Relaxed structures from a DFT study of an O vacancy near the interface of amorphous Al2O3 on amorphous SiO2

They can include metastable forms and reference structures, such as a clean host or a free molecule. Learned potentials proposed many of the starting structures, and made any amorphous part.

A periodic cell (Al52O147Si35, charge +2), relaxed in HSE06:
234
Lattice="11 0 0 0 11 0 0 0 24.3453" pbc="T T T"
O 2.804 6.229 0.191
Si 7.134 7.336 0.21
Al 5.256 0.937 0.286
Al 2.551 2.926 0.281
Al 2.41 8.118 0.289
Si 8.914 5.057 0.447
O 4.24 8.446 0.418
O 1.165 1.879 0.565
Al 5.947 4.705 0.629
Al 1.094 0.089 0.831
O 4.043 2.148 0.786
O 2.415 9.903 0.809
Al 10.605 2.737 0.96
O 6.099 6.454 1.147
O 9.449 1.525 1.209
O 7.634 4.301 1.155
O 8.059 8.247 1.241
Al 9.819 7.715 1.304
O 9.622 5.964 1.642
O 2.663 4.032 1.7
O 5.142 0.044 1.827
O 1.782 7.617 1.851
Al 4.139 9.591 1.858
Al 2.376 5.878 2.007
O 5.433 4.094 2.179
Al 4.006 3.144 2.503
O 10.994 3.562 2.479
O 0.717 10.745 2.545
Al 8.515 1.228 2.586
O 10.48 8.54 2.63
O 5.652 8.48 2.749
Al 7.342 9.082 2.796
O 7.501 10.808 2.786
Al 5.421 6.699 2.861
Al 1.33 9.023 2.887
Al 7.132 4.066 3.027
O 7.106 2.231 3.146
Al 10.311 5.12 3.068
O 3.726 6.295 3.15
Al 5.911 0.832 3.288
O 3.115 9.641 3.286
O 1.274 5.423 3.435
O 4.447 1.906 3.696
O 8.775 4.282 3.742
Al 1.234 3.57 3.793
O 9.68 1.329 3.942
O 6.431 5.652 3.91
Al 0.349 0.687 3.954
O 1.642 1.855 4.075
O 8.271 8.384 4.082
O 2.965 3.861 4.314
O 10.007 6.314 4.279
Al 10.147 8.03 4.351
O 0.95 8.475 4.55
Al 2.943 5.656 4.714
O 5.558 10.744 4.692
Al 3.883 10.161 4.768
Al 3.255 2.168 5.064
Al 9.469 2.454 5.289
O 10.992 3.463 5.265
Al 9.057 5.262 5.368
O 0.257 10.786 5.494
O 3.04 0.418 5.681
O 4.366 5.616 5.745
Al 6.166 5.95 5.734
O 3.539 8.72 5.725
Al 7.846 8.231 5.814
Al 1.846 8.242 6.008
O 8.497 3.671 6.117
O 7.937 6.412 6.05
O 1.985 6.505 6.141
O 6.048 7.733 6.142
O 7.977 10.063 6.117
Al 6.497 0.022 6.234
O 9.784 8.34 6.174
Al 9.677 10.489 6.434
O 6.609 1.674 6.548
Al 1.599 0.071 6.629
O 9.616 1.325 6.635
O 3.558 2.901 6.703
O 10.296 5.531 6.678
O 6.114 4.565 6.949
Al 10.984 3.991 6.979
Al 4.72 8.494 6.985
Al 7.155 3.167 7.124
Al 4.359 4.526 7.229
O 5.609 9.983 7.283
O 1.67 9.449 7.406
O 1.575 4.216 7.62
Al 9.835 6.95 7.611
O 1.295 1.435 7.683
Al 1.887 5.92 7.882
Al 2.526 2.787 8.218
O 10.075 10.569 8.169
Al 10.539 1.364 8.298
O 10.173 3.158 8.339
O 3.617 5.904 8.286
O 0.486 6.96 8.444
O 8.799 8.159 8.533
O 4.018 8.782 8.609
O 8.738 5.735 8.725
O 7.392 3.317 8.924
O 4.294 3.66 8.964
Al 5.724 9.645 9.029
Al 2.433 9.378 9.054
Al 8.945 9.752 9.236
Al 9.002 4.086 9.301
O 7.333 10.42 9.347
Al 7.77 7.032 9.395
O 6.246 7.943 9.616
O 5.076 0.168 9.724
Al 5.874 3.676 9.815
O 1.98 2.735 9.907
O 2.434 10.866 9.984
Al 3.795 5.36 10.074
O 1.819 5.459 10.061
O 10.858 1.088 10.153
Al 0.712 6.873 10.215
O 1.917 8.2 10.34
O 5.674 5.323 10.369
Al 6.691 0.685 10.521
Al 1.602 1.262 10.789
O 9.57 9.92 10.829
O 8.319 1.264 10.923
O 9.768 4.202 10.857
O 5.957 2.448 11.104
O 7.817 6.785 11.126
O 4.036 6.869 11.132
Al 4.041 10.845 11.098
Si 9.685 0.467 11.183
Al 1.592 3.987 11.211
Al 5.895 6.995 11.211
O 10.364 7.287 11.153
Si 2.973 7.992 11.635
O 3.366 4.18 11.665
O 3.734 9.335 11.864
O 5.844 10.943 11.944
O 3.115 0.998 12.065
O 0.991 2.432 12.149
Si 9.101 7.12 12.108
O 7.605 4.04 12.257
Si 9.184 4.351 12.354
O 0.948 5.044 12.481
Si 6.465 3 12.599
O 10.238 0.69 12.695
O 2.064 7.43 12.836
O 6.069 7.793 12.781
O 9.297 5.807 13.024
O 8.652 8.314 13.101
Si 10.826 2.095 13.248
O 5.335 3.894 13.337
Si 3.735 4.048 13.26
O 9.774 3.273 13.373
Si 6.143 0.277 13.492
O 6.894 1.727 13.508
Si 1.668 6.002 13.522
Si 3.311 1.135 13.682
Si 7.156 8.454 13.747
O 3.154 2.709 13.994
O 3.065 5.304 14.04
O 6.95 10.047 14.121
O 4.708 0.522 14.193
O 2.204 0.255 14.462
O 0.652 6.339 14.733
O 0.234 1.876 14.798
O 7.215 7.75 15.215
Si 1.123 0.772 15.516
O 0.203 10.474 15.933
Si 10.971 6.424 16.156
O 10.43 7.981 16.4
O 9.687 5.497 16.453
Si 6.818 7.835 16.758
Si 10.39 9.473 16.778
O 1.77 1.319 16.853
O 5.246 7.413 16.886
O 1.08 6.21 17.27
O 7.131 9.392 17.271
O 8.152 1.166 17.633
O 7.615 6.684 17.587
O 1.842 3.777 17.732
O 2.742 8.317 17.702
Si 8.741 5.532 17.785
Si 4.054 7.302 17.935
O 8.165 4.002 18.003
O 9.492 9.98 17.951
Si 7.929 10.579 18.07
Si 1.913 2.24 18.152
Si 1.883 5.282 18.291
O 3.422 5.843 18.287
Si 8.01 2.503 18.641
O 3.345 1.958 18.845
O 9.667 6.1 19.008
O 0.781 1.77 19.223
Si 3.012 8.906 19.207
O 6.553 2.224 19.318
O 4.483 8.164 19.29
O 2.727 10.459 19.277
O 7.29 10.682 19.543
O 1.07 5.286 19.704
O 9.076 2.394 19.871
Si 3.366 0.79 19.955
Si 6.379 0.87 20.215
O 4.853 0.398 20.304
Si 10.606 5.718 20.281
O 2.171 8.158 20.383
Si 0.801 1.431 20.821
O 9.678 4.668 21.062
O 10.938 0.138 21.227
O 2.381 1.206 21.186
Si 9.551 3.097 21.272
O 10.938 6.781 21.449
O 0.064 2.616 21.622
O 6.749 1.102 21.722
Si 2.844 7.688 21.759
O 3.207 6.144 21.96
O 10.021 9.017 22.14
O 4.112 8.594 22.155
O 8.512 2.795 22.465
Si 10.967 7.835 22.644
Si 10.218 10.566 22.577
O 8.806 0.234 22.94
Si 7.733 1.443 22.938
O 1.665 8.108 22.894
O 2.527 3.911 23.233
Si 3.394 5.248 23.32
Si 4.999 9.056 23.422
O 6.434 8.269 23.462
O 5.041 10.626 23.514
O 4.942 4.865 23.612
O 8.116 6.199 23.893
O 0.145 10.55 23.864
O 6.791 1.662 24.225
O 10.617 7.494 24.15
O 10.037 4.072 24.292

A periodic cell (Al52O147Si35, charge +1, net moment 1 μB), relaxed in HSE06:
234
Lattice="11 0 0 0 11 0 0 0 24.3453" pbc="T T T"
Al 5.28 0.933 0.248
O 2.802 6.224 0.201
Si 7.14 7.348 0.207
Al 2.521 2.929 0.258
Al 2.413 8.124 0.273
Si 8.923 5.066 0.433
O 4.24 8.455 0.41
O 1.149 1.877 0.555
Al 5.968 4.731 0.595
O 4.039 2.139 0.716
Al 1.08 0.088 0.822
O 2.432 9.933 0.788
Al 10.586 2.731 0.959
O 7.642 4.306 1.134
O 6.104 6.466 1.146
O 9.44 1.51 1.209
O 8.065 8.261 1.234
Al 9.827 7.724 1.293
O 9.611 5.978 1.632
O 2.676 3.997 1.72
O 5.124 0.077 1.816
Al 4.092 9.637 1.822
O 1.811 7.644 1.85
Al 2.371 5.879 2.014
O 5.444 4.089 2.129
Al 4.062 3.071 2.358
O 10.959 3.542 2.482
O 0.707 10.74 2.537
Al 8.501 1.229 2.585
O 10.486 8.531 2.632
O 5.65 8.483 2.754
Al 7.334 9.083 2.796
O 7.48 10.812 2.786
Al 5.403 6.71 2.864
Al 1.324 9.022 2.898
Al 7.126 4.077 3.012
Al 10.307 5.132 3.05
O 7.091 2.239 3.134
O 3.71 6.283 3.175
Al 5.897 0.845 3.288
O 3.107 9.666 3.278
O 1.213 5.431 3.359
O 4.42 1.961 3.678
O 8.758 4.304 3.724
Al 1.203 3.582 3.796
Al 0.339 0.695 3.942
O 9.661 1.323 3.946
O 6.406 5.645 3.902
O 1.629 1.863 4.045
O 8.271 8.389 4.077
O 10.002 6.313 4.28
Al 10.143 8.026 4.354
O 2.83 3.916 4.473
O 0.949 8.474 4.558
O 5.536 10.774 4.692
Al 2.945 5.673 4.77
Al 3.865 10.179 4.767
Al 3.223 2.214 5.067
Al 9.455 2.439 5.303
O 10.962 3.456 5.267
Al 9.053 5.254 5.359
O 0.248 10.793 5.486
O 3.02 0.441 5.667
Al 6.166 5.951 5.737
O 3.532 8.734 5.72
O 4.375 5.638 5.774
Al 7.844 8.232 5.811
O 7.932 6.41 6.035
Al 1.839 8.253 6.025
O 8.475 3.667 6.099
O 6.049 7.742 6.135
O 7.968 10.066 6.108
Al 6.489 0.026 6.235
O 1.98 6.52 6.17
O 9.778 8.346 6.172
Al 9.671 10.481 6.437
O 6.611 1.675 6.545
Al 1.587 0.083 6.625
O 9.601 1.316 6.646
O 3.581 2.883 6.731
O 10.285 5.528 6.678
Al 10.986 3.992 6.979
O 6.114 4.568 6.954
Al 4.716 8.499 6.979
Al 7.149 3.169 7.129
Al 4.36 4.523 7.25
O 5.603 9.988 7.283
O 1.661 9.463 7.406
O 1.578 4.213 7.616
Al 9.826 6.94 7.623
O 1.281 1.445 7.677
Al 1.883 5.914 7.926
Al 2.526 2.784 8.229
O 10.067 10.563 8.17
Al 10.531 1.363 8.307
O 10.162 3.162 8.332
O 3.618 5.896 8.302
O 0.469 6.957 8.455
O 8.782 8.159 8.527
O 4.004 8.784 8.596
O 8.723 5.735 8.719
O 7.388 3.316 8.926
O 4.295 3.656 8.98
Al 5.711 9.645 9.034
Al 2.425 9.387 9.061
Al 8.935 9.75 9.241
Al 8.995 4.088 9.305
Al 7.755 7.032 9.397
O 7.322 10.415 9.353
O 6.23 7.941 9.611
O 5.065 0.171 9.723
Al 5.875 3.673 9.831
O 1.966 2.738 9.911
O 1.804 5.458 10.043
O 2.422 10.879 9.975
Al 3.792 5.347 10.092
O 10.847 1.095 10.15
Al 0.698 6.873 10.234
O 1.908 8.198 10.335
O 5.671 5.32 10.377
Al 6.679 0.682 10.534
Al 1.589 1.269 10.809
O 9.568 9.926 10.826
O 8.307 1.261 10.921
O 9.752 4.205 10.859
O 5.947 2.444 11.111
O 7.802 6.778 11.121
O 4.028 6.863 11.128
O 10.336 7.294 11.143
Al 4.032 10.86 11.106
Si 9.677 0.472 11.189
Al 1.571 3.993 11.222
Al 5.888 6.993 11.222
Si 2.97 7.99 11.632
O 3.349 4.182 11.661
O 3.741 9.33 11.829
O 5.816 10.955 11.95
O 3.075 0.985 12.074
Si 9.082 7.124 12.113
O 0.971 2.45 12.152
O 7.593 4.026 12.262
Si 9.171 4.348 12.363
O 0.937 5.084 12.465
Si 6.447 2.995 12.614
O 10.237 0.698 12.689
O 2.063 7.441 12.831
O 6.057 7.785 12.786
O 9.279 5.808 13.021
O 8.623 8.326 13.08
Si 10.821 2.093 13.277
O 5.315 3.898 13.332
Si 3.712 4.044 13.263
O 9.766 3.273 13.375
Si 6.102 0.27 13.51
O 6.857 1.72 13.523
Si 1.65 6.023 13.54
Si 3.251 1.118 13.704
Si 7.142 8.447 13.765
O 3.131 2.704 13.985
O 3.049 5.305 14.032
O 6.904 10.036 14.123
O 4.66 0.511 14.193
O 2.139 0.237 14.456
O 0.658 6.372 14.746
O 0.228 1.871 14.81
O 7.206 7.726 15.212
Si 1.048 0.706 15.555
O 0.11 10.5 16.024
Si 10.988 6.529 16.189
O 10.439 8.031 16.441
O 9.755 5.504 16.456
O 1.814 1.334 16.811
Si 6.888 7.835 16.777
O 5.322 7.378 16.937
Si 10.796 9.422 17.204
O 1.13 6.22 17.267
O 7.17 9.38 17.283
O 8.213 1.148 17.633
O 7.671 6.663 17.589
O 1.845 3.77 17.735
O 2.828 8.28 17.657
Si 8.8 5.519 17.769
O 8.226 3.983 17.981
Si 4.115 7.262 17.958
Si 1.927 2.226 18.122
O 9.537 9.938 18.098
Si 8.04 10.537 18.078
Si 1.911 5.279 18.278
O 3.465 5.806 18.299
Si 8.061 2.482 18.612
O 3.358 1.961 18.833
O 9.7 6.066 19.025
O 0.801 1.741 19.203
Si 3.01 8.886 19.159
O 2.781 10.446 19.232
O 6.595 2.233 19.293
O 4.471 8.122 19.337
O 7.316 10.687 19.532
O 1.119 5.286 19.711
Si 3.395 0.776 19.922
O 9.109 2.395 19.871
Si 6.413 0.873 20.175
O 4.882 0.414 20.291
Si 10.652 5.704 20.279
O 2.154 8.178 20.363
Si 0.822 1.389 20.793
O 9.75 4.655 21.097
O 10.963 0.1 21.228
O 2.402 1.163 21.163
Si 9.594 3.083 21.263
O 10.972 6.774 21.454
O 0.097 2.57 21.619
O 6.758 1.13 21.697
Si 2.842 7.705 21.724
O 3.202 6.162 21.96
O 4.114 8.597 22.145
O 10.006 8.995 22.158
O 8.553 2.79 22.466
Si 10.979 7.829 22.639
Si 10.217 10.55 22.565
O 8.806 0.225 22.924
Si 7.747 1.446 22.905
O 1.677 8.123 22.886
O 2.514 3.93 23.23
Si 3.389 5.263 23.31
Si 5.001 9.05 23.405
O 6.436 8.267 23.454
O 5.057 10.618 23.501
O 4.937 4.878 23.599
O 8.116 6.209 23.885
O 0.128 10.53 23.871
O 6.808 1.664 24.204
O 10.647 7.486 24.155
O 10.05 4.079 24.294

A periodic cell (Al52O147Si35), relaxed in HSE06:
234
Lattice="11 0 0 0 11 0 0 0 24.3453" pbc="T T T"
Al 2.343 8.464 0.045
Al 5.347 1.037 0.104
Al 2.473 2.938 0.129
O 2.845 6.388 0.206
Si 7.064 7.456 0.236
O 1.009 1.988 0.356
Si 8.839 5.191 0.415
O 4.14 8.774 0.37
O 4.065 2.201 0.477
Al 5.936 4.87 0.581
O 2.315 10.344 0.592
Al 0.797 0.255 0.757
Al 10.479 2.836 0.85
O 7.587 4.386 1.128
O 9.451 1.528 1.204
O 6.019 6.587 1.183
Al 9.797 7.79 1.226
O 8.038 8.351 1.226
O 9.485 6.072 1.649
Al 3.772 10.09 1.597
O 5.106 0.242 1.721
O 1.836 8.046 1.696
O 2.608 3.696 1.763
Al 2.354 6.369 1.936
O 5.391 4.138 2.068
Al 4.145 2.959 2.167
O 10.88 3.561 2.406
O 0.573 10.891 2.512
Al 8.486 1.284 2.58
O 10.484 8.545 2.596
Al 7.383 9.116 2.839
O 7.462 10.86 2.785
O 1.151 5.556 2.903
Al 5.403 6.804 2.929
Al 1.219 9.225 2.876
Al 7.094 4.138 2.987
Al 10.283 5.17 2.976
O 5.784 8.482 2.982
O 7.057 2.296 3.073
Al 1.49 3.712 3.18
O 3.654 6.466 3.192
O 3.035 9.925 3.176
Al 5.899 0.891 3.255
O 4.386 2.018 3.629
O 8.72 4.414 3.679
Al 0.293 0.905 3.932
O 1.628 2.024 3.89
O 6.328 5.626 3.925
O 9.566 1.371 3.987
O 8.37 8.401 4.082
O 10.154 6.274 4.324
Al 10.174 8.003 4.331
O 2.723 4.099 4.432
O 0.955 8.568 4.511
Al 3.84 10.321 4.681
O 5.524 10.868 4.682
Al 3.026 5.773 4.787
Al 3.12 2.368 4.987
Al 9.111 5.197 5.341
Al 9.391 2.371 5.439
O 10.856 3.306 5.433
O 0.229 10.913 5.46
O 2.965 0.561 5.6
O 3.546 8.833 5.608
O 4.392 5.716 5.833
Al 6.204 5.949 5.761
Al 7.875 8.221 5.796
O 7.982 6.395 6.001
Al 1.861 8.352 5.963
O 8.363 3.657 6.063
O 1.989 6.612 6.122
O 7.959 10.047 6.103
Al 6.493 0.046 6.226
O 6.09 7.74 6.156
O 9.818 8.352 6.181
Al 9.678 10.431 6.446
Al 1.575 0.166 6.593
O 6.561 1.681 6.61
O 3.498 2.983 6.689
O 10.282 5.485 6.723
O 9.476 1.232 6.76
Al 4.72 8.547 6.878
Al 10.956 3.93 7.038
O 6.088 4.6 7.019
Al 7.105 3.181 7.166
Al 4.33 4.55 7.278
O 5.594 10.009 7.265
O 1.686 9.526 7.352
Al 9.808 6.905 7.628
O 1.256 1.463 7.717
O 1.521 4.243 7.7
Al 1.832 5.952 7.829
O 10.114 10.477 8.185
Al 10.499 1.311 8.345
Al 2.497 2.821 8.262
O 3.524 5.861 8.346
O 10.112 3.106 8.387
O 0.46 6.954 8.469
O 8.755 8.111 8.523
O 3.995 8.743 8.513
O 8.721 5.694 8.771
O 7.354 3.309 8.966
O 4.252 3.611 8.982
Al 2.433 9.384 9.016
Al 5.707 9.592 9.005
Al 8.93 9.704 9.226
O 7.316 10.374 9.325
Al 8.978 4.045 9.367
Al 7.748 6.995 9.432
O 6.223 7.908 9.647
O 5.055 0.095 9.731
Al 5.826 3.637 9.851
O 1.927 2.723 9.959
O 2.428 10.851 9.979
Al 3.711 5.322 10.139
O 10.835 1.022 10.181
O 1.755 5.442 10.216
Al 0.685 6.867 10.25
O 1.902 8.2 10.302
O 5.615 5.276 10.411
Al 6.668 0.621 10.524
Al 1.581 1.229 10.825
O 9.524 9.854 10.831
O 8.295 1.205 10.909
O 9.788 4.137 10.911
O 5.929 2.386 11.115
O 4.012 6.856 11.122
Al 4.025 10.812 11.122
Si 9.652 0.399 11.2
O 7.786 6.727 11.159
Al 5.864 6.948 11.246
O 10.324 7.233 11.197
Al 1.527 3.945 11.314
Si 2.938 7.966 11.614
O 3.338 4.133 11.696
O 3.696 9.303 11.877
O 5.817 10.892 11.953
O 3.09 0.961 12.082
O 0.945 2.334 12.217
Si 9.064 7.048 12.165
O 7.613 3.945 12.259
Si 9.192 4.259 12.412
Si 6.455 2.925 12.612
O 10.176 0.596 12.713
O 0.939 4.922 12.671
O 2.008 7.354 12.76
O 6.028 7.71 12.83
O 9.276 5.725 13.062
O 8.59 8.216 13.171
Si 10.789 1.963 13.337
O 5.333 3.828 13.343
Si 3.732 4.008 13.288
O 9.755 3.169 13.432
Si 6.103 0.21 13.513
O 6.878 1.65 13.516
Si 1.695 5.976 13.592
Si 3.254 1.093 13.714
Si 7.096 8.368 13.834
O 3.127 2.678 14.01
O 3.134 5.309 14.047
O 6.884 9.972 14.141
O 4.668 0.489 14.195
O 2.155 0.195 14.466
O 0.804 6.452 14.831
O 0.138 1.656 14.876
O 7.075 7.69 15.304
Si 1.117 0.625 15.635
Si 0.16 6.514 16.289
O 0.396 10.371 16.314
O 9.984 5.414 16.458
O 10.596 7.984 16.666
O 1.923 1.4 16.772
Si 7.04 7.767 16.91
O 1.317 6.245 17.362
O 5.545 7.425 17.42
O 7.526 9.272 17.372
O 7.867 6.517 17.521
Si 0.07 9.298 17.499
O 8.509 1.005 17.661
Si 8.991 5.393 17.743
O 1.893 3.748 17.764
O 3.183 8.271 17.843
O 8.428 3.853 17.903
Si 2.002 2.205 18.142
Si 8.322 10.437 18.21
Si 2.035 5.228 18.358
O 3.584 5.705 18.38
Si 4.281 7.187 18.356
O 9.828 9.856 18.391
Si 8.23 2.371 18.562
O 3.43 1.928 18.847
Si 2.085 8.98 18.808
O 9.85 5.958 19.006
O 6.699 2.12 19.077
O 2.636 10.463 19.126
O 0.87 1.689 19.206
O 7.479 10.657 19.594
Si 3.433 0.657 19.849
O 1.239 5.225 19.78
O 9.19 2.333 19.882
O 4.651 7.441 19.922
O 4.953 0.246 20.078
Si 6.452 0.837 20.061
O 2.193 8.144 20.231
Si 10.763 5.667 20.312
Si 0.914 1.312 20.8
O 2.501 1.066 21.144
O 9.851 4.605 21.099
Si 3.506 7.625 21.061
Si 9.714 3.038 21.249
O 0.019 0.058 21.267
O 10.986 6.789 21.415
O 6.66 1.346 21.558
O 0.219 2.529 21.604
O 3.281 6.275 21.918
O 4.113 8.727 22.085
O 9.915 8.947 22.093
O 8.672 2.74 22.439
Si 10.108 10.485 22.5
Si 10.988 7.851 22.614
O 8.653 0.158 22.659
Si 7.725 1.469 22.754
O 1.489 8.36 22.917
O 2.463 4.116 23.252
Si 3.38 5.429 23.293
Si 4.974 9.193 23.337
O 5.1 10.758 23.35
O 6.369 8.367 23.48
O 4.918 4.987 23.583
O 7.949 6.271 23.879
O 10.802 10.523 23.94
O 6.885 1.716 24.106
O 10.454 7.376 24.062
O 9.944 4.201 24.241

A periodic cell (Al52O148Si35), relaxed in r2SCAN:
235
Lattice="11 0 0 0 11 0 0 0 24.3453" pbc="T T T"
Al 2.43 8.145 0.112
Al 5.28 0.989 0.216
Al 2.521 2.99 0.206
O 2.902 6.254 0.151
Si 7.146 7.358 0.237
Si 8.941 5.092 0.428
O 4.24 8.558 0.369
O 1.145 1.941 0.518
Al 6.029 4.736 0.597
O 4.02 2.164 0.683
O 2.418 10.084 0.698
Al 1.023 0.154 0.776
Al 10.588 2.772 0.934
O 9.441 1.55 1.194
O 7.691 4.299 1.174
O 6.094 6.476 1.165
Al 9.856 7.714 1.242
O 8.095 8.248 1.26
O 2.685 4.031 1.699
O 9.591 5.984 1.665
O 1.851 7.705 1.748
Al 3.924 9.83 1.659
O 5.127 0.115 1.784
Al 2.413 5.937 1.952
O 5.474 4.078 2.123
Al 4.073 3.083 2.315
O 10.969 3.561 2.475
O 0.688 10.753 2.503
Al 8.516 1.228 2.569
O 10.516 8.505 2.598
Al 1.319 9.029 2.837
Al 7.387 9.068 2.811
O 7.497 10.808 2.767
Al 5.438 6.717 2.888
O 5.765 8.431 2.897
Al 7.153 4.068 3.02
Al 10.327 5.15 3.05
O 7.114 2.233 3.155
O 3.729 6.301 3.164
O 3.104 9.706 3.21
Al 5.915 0.844 3.262
O 1.244 5.471 3.328
O 4.427 1.972 3.65
Al 1.231 3.6 3.763
O 8.791 4.278 3.765
Al 0.353 0.702 3.918
O 9.674 1.322 3.934
O 6.428 5.611 3.931
O 1.646 1.872 4.018
O 8.355 8.422 4.104
O 10.032 6.312 4.305
Al 10.176 8.03 4.336
O 2.838 3.931 4.477
O 0.976 8.488 4.516
Al 2.955 5.691 4.733
Al 3.887 10.174 4.7
O 5.553 10.794 4.682
Al 3.239 2.219 5.042
Al 9.459 2.458 5.275
O 10.987 3.453 5.266
Al 9.076 5.252 5.373
O 0.27 10.799 5.469
O 3.044 0.435 5.633
Al 6.181 5.95 5.746
O 3.544 8.735 5.67
O 4.374 5.657 5.781
Al 7.871 8.236 5.818
Al 1.849 8.267 5.989
O 8.494 3.671 6.135
O 7.962 6.414 6.062
O 6.071 7.742 6.146
O 7.977 10.068 6.131
Al 6.491 0.032 6.228
O 1.977 6.533 6.153
O 9.825 8.349 6.189
Al 9.691 10.483 6.42
Al 1.617 0.09 6.6
O 9.619 1.322 6.629
O 6.607 1.678 6.577
O 3.583 2.88 6.724
O 10.309 5.515 6.699
Al 4.716 8.504 6.943
Al 10.998 3.968 6.982
O 6.116 4.574 6.982
Al 7.159 3.173 7.147
Al 4.352 4.524 7.243
O 5.59 9.995 7.27
O 1.674 9.465 7.384
O 1.584 4.209 7.636
Al 9.836 6.943 7.613
O 1.299 1.432 7.68
Al 1.871 5.924 7.885
Al 2.541 2.777 8.246
O 10.073 10.554 8.163
Al 10.54 1.349 8.303
O 10.179 3.144 8.35
O 3.592 5.879 8.322
O 0.474 6.962 8.464
O 8.774 8.143 8.523
O 4.001 8.759 8.575
O 8.744 5.716 8.75
O 7.396 3.307 8.949
O 4.279 3.63 8.985
Al 2.421 9.372 9.043
Al 5.702 9.628 9.018
Al 8.924 9.742 9.216
Al 9.016 4.067 9.329
O 7.312 10.415 9.328
Al 7.762 7.014 9.412
O 6.234 7.931 9.626
O 5.047 0.144 9.725
Al 5.865 3.659 9.83
O 1.946 2.718 9.93
O 2.417 10.854 9.984
Al 3.757 5.327 10.115
O 1.777 5.442 10.11
O 10.84 1.063 10.159
Al 0.688 6.867 10.241
O 1.901 8.195 10.331
O 5.652 5.299 10.393
Al 6.667 0.668 10.523
Al 1.582 1.241 10.823
O 9.539 9.889 10.815
O 8.298 1.243 10.924
O 9.8 4.16 10.884
O 5.93 2.421 11.107
O 7.797 6.754 11.143
O 4.016 6.854 11.132
Al 4.027 10.833 11.121
Si 9.663 0.436 11.188
Al 5.877 6.978 11.229
O 10.335 7.262 11.183
Al 1.534 3.962 11.255
Si 2.95 7.974 11.637
O 3.332 4.154 11.677
O 3.715 9.315 11.872
O 5.817 10.928 11.948
O 3.08 0.971 12.086
Si 9.072 7.085 12.15
O 0.956 2.385 12.191
O 7.607 3.993 12.233
Si 9.19 4.298 12.383
Si 6.448 2.977 12.604
O 0.916 4.996 12.554
O 10.209 0.63 12.698
O 2.023 7.395 12.807
O 6.036 7.777 12.793
O 9.277 5.759 13.047
O 8.607 8.265 13.145
Si 10.799 2.015 13.312
O 5.319 3.885 13.328
Si 3.711 4.03 13.276
O 9.748 3.207 13.404
Si 6.108 0.255 13.508
O 6.867 1.705 13.515
Si 1.641 5.99 13.569
Si 3.249 1.104 13.721
Si 7.11 8.424 13.802
O 3.126 2.693 14.007
O 3.065 5.304 14.044
O 6.918 10.028 14.126
O 4.668 0.503 14.197
O 2.147 0.214 14.482
O 0.666 6.385 14.774
O 0.165 1.744 14.853
O 7.074 7.728 15.26
Si 1.064 0.643 15.614
Si 10.971 6.524 16.211
O 0.243 10.386 16.161
O 10.336 8.002 16.43
O 9.79 5.438 16.463
O 1.82 1.332 16.837
Si 6.869 7.842 16.853
O 5.389 7.293 17.212
O 1.128 6.304 17.306
Si 10.683 9.342 17.266
O 7.084 9.419 17.31
O 8.149 1.191 17.643
O 7.79 6.729 17.585
O 1.72 3.769 17.676
Si 8.83 5.515 17.779
O 3.205 8.344 17.92
O 8.176 4.012 17.98
Si 1.862 2.246 18.147
O 9.437 9.975 18.056
Si 7.954 10.585 18.094
Si 1.857 5.259 18.276
O 3.414 5.712 18.29
Si 4.221 7.13 18.284
O 0.71 8.976 18.445
Si 7.997 2.522 18.632
O 3.287 2.012 18.884
O 9.736 6.04 19.022
Si 2.202 8.993 19.003
O 0.725 1.772 19.224
O 6.514 2.276 19.278
O 2.604 10.516 19.262
O 7.263 10.746 19.564
O 1.112 5.235 19.727
O 4.749 7.291 19.825
Si 3.307 0.784 19.945
O 9.037 2.447 19.899
Si 6.323 0.928 20.184
O 4.81 0.402 20.26
Si 10.67 5.733 20.311
O 2.357 8.104 20.354
Si 0.764 1.4 20.82
O 9.745 4.703 21.141
Si 3.701 7.514 21.052
O 10.911 0.1 21.227
O 2.347 1.208 21.205
Si 9.555 3.134 21.289
O 10.982 6.864 21.386
O 6.637 1.268 21.701
O 0.039 2.578 21.654
O 3.45 6.159 21.886
O 4.338 8.617 22.045
O 9.946 8.992 22.209
O 8.505 2.856 22.488
Si 0.037 7.865 22.643
Si 10.134 10.546 22.558
O 8.701 0.25 22.82
Si 7.692 1.505 22.884
O 1.558 8.284 22.979
O 2.555 3.994 23.178
Si 3.486 5.3 23.253
Si 5.061 9.104 23.373
O 6.497 8.334 23.508
O 5.079 10.68 23.463
O 5.01 4.833 23.594
O 8.042 6.168 23.893
O 10.963 10.627 23.916
O 10.491 7.322 24.067
O 6.808 1.729 24.223
O 10.076 4.12 24.271
